Relaxed structures from a DFT study of Mg in place of Al paired with Hf in place of Al at the 180° domain wall on (21-30) in wurtzite AlN

They can include metastable forms and reference structures, such as a clean host or a free molecule. Learned potentials proposed many of the starting structures, and made any amorphous part.

The defect with the wall at one place (Al106HfMgN108), relaxed in r2SCAN+rVV10:
216
Lattice="9.9454 0 0 0 8.2116 0 -0.0002 2.931 27.5021" pbc="T T T"
N 2.65 0.241 0.376
N 7.621 0.241 0.377
Al 4.563 0.252 0.377
Al 9.534 0.253 0.377
N 0.162 1.982 0.714
Al 2.076 1.97 0.713
N 5.134 1.983 0.715
Al 7.048 1.97 0.713
N 2.645 5.528 1.396
Al 4.564 5.53 1.399
N 7.617 5.527 1.396
Al 9.536 5.53 1.398
N 0.175 7.277 1.705
Al 2.06 7.272 1.692
N 5.147 7.278 1.708
Al 7.032 7.272 1.694
N 2.657 2.59 2.386
Al 4.546 2.588 2.376
N 7.63 2.59 2.387
Al 9.519 2.588 2.374
N 0.171 4.339 2.72
Al 2.062 4.345 2.711
N 5.144 4.34 2.724
Al 7.034 4.345 2.712
N 2.652 7.868 3.392
Al 4.547 7.869 3.394
N 7.624 7.867 3.394
Al 9.519 7.869 3.387
N 0.165 1.413 3.731
Al 2.062 1.412 3.73
N 5.138 1.414 3.736
Al 7.034 1.412 3.731
N 2.651 4.931 4.41
Al 4.546 4.93 4.409
N 7.623 4.931 4.412
Al 9.519 4.929 4.402
N 0.165 6.688 4.731
Al 2.063 6.691 4.734
N 5.136 6.69 4.745
Al 7.033 6.69 4.737
N 2.65 2 5.424
Al 4.546 1.999 5.421
N 7.622 1.999 5.427
Al 9.519 1.998 5.415
N 0.164 3.755 5.753
Al 2.061 3.758 5.755
N 5.135 3.758 5.765
Al 7.031 3.758 5.757
N 2.651 7.279 6.429
Al 4.546 7.279 6.43
N 7.619 7.278 6.435
Al 9.515 7.279 6.408
N 0.162 0.818 6.766
Al 2.06 0.823 6.768
N 5.134 0.825 6.778
Al 7.029 0.825 6.772
Al 9.517 4.341 7.434
N 2.646 4.346 7.452
Al 4.543 4.346 7.451
N 7.62 4.345 7.454
N 0.161 6.105 7.751
Al 2.059 6.107 7.772
N 5.134 6.105 7.788
Al 7.027 6.103 7.78
Al 9.514 1.403 8.449
N 2.646 1.41 8.464
Al 4.543 1.412 8.466
N 7.619 1.409 8.47
N 0.16 3.153 8.776
Al 2.059 3.167 8.796
N 5.132 3.172 8.806
Al 7.026 3.169 8.8
Al 9.508 6.704 9.412
N 2.651 6.705 9.461
Al 4.542 6.703 9.471
N 7.612 6.689 9.485
N 0.153 8.447 9.823
Al 2.058 8.457 9.821
N 5.133 8.455 9.825
Al 7.026 8.454 9.826
N 2.651 3.75 10.491
Al 4.542 3.748 10.5
Al 9.511 3.729 10.45
N 7.614 3.764 10.497
N 0.204 5.484 10.687
Al 2.107 5.513 10.795
N 5.095 5.522 10.834
Al 6.979 5.511 10.819
Al 4.542 9.05 11.518
N 7.614 9.035 11.525
N 2.65 9.055 11.504
Al 9.511 9.088 11.504
N 0.151 2.612 11.834
Al 2.053 2.598 11.86
N 5.136 2.591 11.856
Al 7.026 2.593 11.865
N 2.59 6.122 12.522
Al 4.521 6.113 12.542
N 7.517 6.099 12.542
Hf 9.567 6.12 12.53
Al 2.11 7.922 12.899
N 5.097 7.876 12.883
Al 6.98 7.893 12.899
N 0.21 8.022 12.914
N 2.662 3.153 13.55
Al 9.508 3.137 13.572
Al 4.541 3.158 13.567
N 7.614 3.175 13.553
N 0.254 4.821 13.863
Al 2.114 4.906 13.926
N 5.081 4.929 13.887
Al 6.971 4.908 13.959
N 7.618 8.445 14.576
N 2.672 8.473 14.588
Al 4.543 8.472 14.614
Al 9.508 8.512 14.658
N 0.143 2.029 14.92
Al 2.06 2 14.91
N 5.132 2.003 14.896
Al 7.044 1.991 14.91
N 2.638 5.546 15.589
N 7.501 5.497 15.606
Al 4.572 5.551 15.603
Mg 9.606 5.532 15.654
Al 7.043 7.242 15.933
Al 2.069 7.294 15.932
N 5.117 7.294 15.927
N 0.196 7.405 15.942
Al 0.251 2.587 16.73
N 2.174 2.583 16.683
Al 5.229 2.601 16.692
N 7.136 2.568 16.683
Al 2.73 4.322 17.032
N 4.643 4.329 17.024
Al 7.725 4.306 17.035
N 9.594 4.241 17.149
Al 0.272 7.877 17.726
N 2.202 7.87 17.721
Al 5.224 7.877 17.715
N 7.143 7.866 17.704
Al 2.762 9.619 18.019
N 4.647 9.629 18.02
Al 7.736 9.609 18.016
N 9.619 9.604 18.051
Al 0.264 4.913 18.727
N 2.162 4.934 18.709
Al 5.243 4.931 18.695
N 7.123 4.93 18.71
Al 2.761 6.687 19.039
N 4.651 6.685 19.039
Al 7.732 6.683 19.027
N 9.624 6.68 19.046
Al 0.267 10.214 19.729
N 2.166 10.212 19.715
Al 5.246 10.214 19.715
N 7.139 10.208 19.713
Al 2.755 3.756 20.055
N 4.65 3.757 20.052
Al 7.731 3.755 20.053
N 9.625 3.751 20.096
Al 0.27 7.272 20.732
N 2.167 7.275 20.735
Al 5.247 7.274 20.727
N 7.142 7.274 20.728
Al 2.755 9.035 21.061
N 4.654 9.033 21.063
Al 7.73 9.033 21.061
N 9.627 9.03 21.076
N 2.17 4.345 21.75
Al 5.243 4.342 21.739
N 7.137 4.343 21.747
Al 0.272 4.342 21.761
Al 2.758 6.103 22.08
N 4.654 6.101 22.08
Al 7.73 6.1 22.076
N 9.626 6.101 22.089
Al 0.27 9.621 22.761
N 2.169 9.622 22.76
Al 5.243 9.621 22.753
N 7.141 9.621 22.758
Al 2.76 3.169 23.09
N 4.655 3.168 23.094
Al 7.731 3.169 23.089
N 9.627 3.166 23.108
Al 0.272 6.69 23.77
N 2.169 6.687 23.774
Al 5.245 6.688 23.765
N 7.141 6.687 23.772
Al 2.76 8.444 24.101
N 4.656 8.445 24.109
Al 7.733 8.443 24.1
N 9.628 8.445 24.114
Al 0.275 3.754 24.791
N 2.166 3.76 24.785
Al 5.247 3.754 24.783
N 7.137 3.76 24.784
Al 2.763 5.512 25.121
N 4.652 5.51 25.12
Al 7.735 5.512 25.12
N 9.624 5.51 25.123
Al 0.278 9.04 25.803
N 2.163 9.035 25.798
Al 5.25 9.04 25.8
N 7.135 9.034 25.797
Al 2.748 10.782 26.097
N 4.667 10.784 26.109
Al 7.719 10.782 26.097
N 9.639 10.783 26.113
Al 0.263 6.131 26.785
N 2.177 6.118 26.792
Al 5.235 6.13 26.783
N 7.149 6.118 26.792
Al 2.749 7.848 27.119
Al 7.721 7.848 27.118
N 4.663 7.86 27.129
N 9.635 7.859 27.129

The defect with the wall at one place (Al106HfMgN108), relaxed in r2SCAN+rVV10:
216
Lattice="9.9454 0 0 0 8.2116 0 -0.0002 2.931 27.5021" pbc="T T T"
N 2.652 0.241 0.377
N 7.623 0.241 0.377
Al 4.565 0.253 0.378
Al 9.536 0.253 0.377
N 0.163 1.982 0.713
Al 2.078 1.97 0.712
N 5.136 1.983 0.715
Al 7.05 1.97 0.712
N 2.646 5.527 1.396
Al 4.565 5.53 1.4
N 7.618 5.527 1.396
Al 9.537 5.53 1.398
N 0.176 7.277 1.705
Al 2.061 7.272 1.693
N 5.148 7.278 1.709
Al 7.033 7.272 1.694
N 2.658 2.59 2.386
Al 4.547 2.588 2.376
N 7.63 2.59 2.386
Al 9.52 2.588 2.373
N 0.172 4.339 2.72
Al 2.062 4.345 2.711
N 5.144 4.34 2.725
Al 7.034 4.345 2.712
N 2.652 7.867 3.393
Al 4.547 7.869 3.395
N 7.624 7.867 3.395
Al 9.519 7.869 3.388
N 0.165 1.412 3.731
Al 2.062 1.411 3.73
N 5.138 1.414 3.736
Al 7.034 1.411 3.731
N 2.651 4.93 4.411
Al 4.546 4.93 4.41
N 7.623 4.93 4.412
Al 9.518 4.929 4.403
N 0.164 6.688 4.732
Al 2.062 6.69 4.735
N 5.136 6.689 4.745
Al 7.032 6.69 4.738
N 2.649 1.999 5.425
Al 4.545 1.999 5.422
N 7.621 1.998 5.427
Al 9.518 1.997 5.415
N 0.162 3.754 5.754
Al 2.059 3.757 5.756
N 5.134 3.757 5.766
Al 7.03 3.757 5.758
N 2.649 7.278 6.43
Al 4.544 7.277 6.431
N 7.617 7.277 6.435
Al 9.514 7.277 6.409
N 0.16 0.817 6.767
Al 2.058 0.822 6.769
N 5.132 0.824 6.778
Al 7.027 0.824 6.772
Al 9.515 4.34 7.435
N 2.644 4.345 7.454
Al 4.541 4.344 7.452
N 7.618 4.343 7.454
N 0.158 6.104 7.753
Al 2.057 6.105 7.774
N 5.131 6.104 7.789
Al 7.025 6.102 7.78
Al 9.512 1.401 8.45
N 2.643 1.409 8.464
Al 4.54 1.411 8.466
N 7.616 1.408 8.47
N 0.157 3.152 8.779
Al 2.056 3.165 8.798
N 5.129 3.17 8.807
Al 7.023 3.168 8.8
Al 9.505 6.702 9.416
N 2.647 6.702 9.465
Al 4.538 6.7 9.472
N 7.609 6.687 9.484
N 0.15 8.446 9.822
Al 2.055 8.455 9.821
N 5.13 8.453 9.824
Al 7.023 8.452 9.824
N 2.647 3.747 10.494
Al 4.538 3.746 10.502
Al 9.506 3.728 10.453
N 7.609 3.763 10.498
N 0.199 5.482 10.693
Al 2.102 5.509 10.8
N 5.09 5.521 10.837
Al 6.976 5.511 10.818
Al 4.537 9.046 11.515
N 7.61 9.034 11.521
N 2.646 9.052 11.503
Al 9.506 9.087 11.502
N 0.147 2.61 11.837
Al 2.05 2.594 11.865
N 5.133 2.587 11.858
Al 7.024 2.591 11.867
N 2.579 6.119 12.53
Al 4.512 6.109 12.547
N 7.515 6.102 12.538
Hf 9.568 6.116 12.541
Al 2.104 7.923 12.9
N 5.093 7.874 12.88
Al 6.977 7.897 12.895
N 0.205 8.024 12.912
N 2.653 3.142 13.554
Al 9.508 3.134 13.574
Al 4.536 3.154 13.565
N 7.607 3.171 13.555
N 0.241 4.822 13.886
Al 2.107 4.899 13.935
N 5.066 4.927 13.892
Al 6.958 4.909 13.937
N 2.664 8.467 14.588
Al 4.538 8.462 14.609
N 7.612 8.454 14.57
Al 9.509 8.503 14.653
N 0.157 2.026 14.943
Al 2.047 2 14.948
N 5.145 2.002 14.92
Al 7.028 2 14.942
N 2.648 5.517 15.62
Al 4.541 5.527 15.636
N 7.495 5.506 15.589
Mg 9.516 5.511 15.698
Al 2.062 7.281 15.926
N 5.103 7.285 15.923
Al 7.028 7.255 15.913
N 0.185 7.385 15.934
N 2.659 2.59 16.599
Al 4.561 2.61 16.608
N 7.606 2.588 16.608
Al 9.532 2.607 16.645
Al 7.029 4.328 16.941
Al 2.065 4.316 16.973
N 5.109 4.338 16.959
N 0.2 4.248 17.072
Al 0.271 7.883 17.714
N 2.195 7.865 17.714
Al 5.227 7.878 17.707
N 7.139 7.855 17.691
Al 2.753 9.596 18.045
N 4.669 9.613 18.041
Al 7.712 9.583 18.046
N 9.617 9.593 18.067
N 2.211 4.948 18.747
Al 5.224 4.94 18.735
N 7.145 4.933 18.721
Al 0.282 4.927 18.766
Al 2.774 6.69 19.037
N 4.659 6.694 19.041
Al 7.741 6.676 19.018
N 9.628 6.684 19.04
Al 0.274 10.217 19.714
N 2.168 10.218 19.716
Al 5.252 10.213 19.712
N 7.139 10.211 19.717
Al 7.736 3.757 20.045
N 4.658 3.75 20.063
Al 2.769 3.759 20.056
N 9.624 3.75 20.088
Al 0.276 7.281 20.729
N 2.173 7.283 20.734
Al 5.255 7.282 20.729
N 7.15 7.278 20.722
Al 2.76 9.039 21.065
N 4.658 9.038 21.067
Al 7.738 9.034 21.063
N 9.633 9.037 21.073
Al 5.251 4.343 21.746
N 7.144 4.344 21.745
Al 0.277 4.342 21.759
N 2.174 4.344 21.753
Al 2.761 6.104 22.076
N 4.66 6.103 22.078
Al 7.735 6.102 22.072
N 9.633 6.103 22.083
Al 0.275 9.623 22.759
N 2.173 9.626 22.762
Al 5.247 9.623 22.755
N 7.145 9.623 22.758
Al 2.765 3.172 23.092
N 4.66 3.17 23.097
Al 7.736 3.171 23.088
N 9.631 3.168 23.106
Al 0.277 6.691 23.767
N 2.174 6.689 23.773
Al 5.249 6.69 23.764
N 7.146 6.688 23.769
Al 2.764 8.445 24.101
N 4.66 8.446 24.11
Al 7.737 8.444 24.099
N 9.632 8.446 24.113
Al 0.278 3.756 24.79
N 2.169 3.762 24.787
Al 5.251 3.756 24.786
N 7.141 3.761 24.783
Al 2.766 5.514 25.121
N 4.655 5.511 25.119
Al 7.738 5.513 25.119
N 9.628 5.511 25.121
Al 0.28 9.041 25.802
N 2.166 9.035 25.798
Al 5.253 9.04 25.801
N 7.138 9.035 25.796
Al 2.751 10.783 26.098
N 4.67 10.785 26.111
Al 7.722 10.783 26.097
N 9.641 10.784 26.112
Al 0.265 6.132 26.784
N 2.18 6.119 26.792
Al 5.238 6.131 26.783
N 7.152 6.118 26.791
Al 2.752 7.849 27.119
Al 7.723 7.848 27.118
N 4.665 7.86 27.13
N 9.637 7.86 27.129
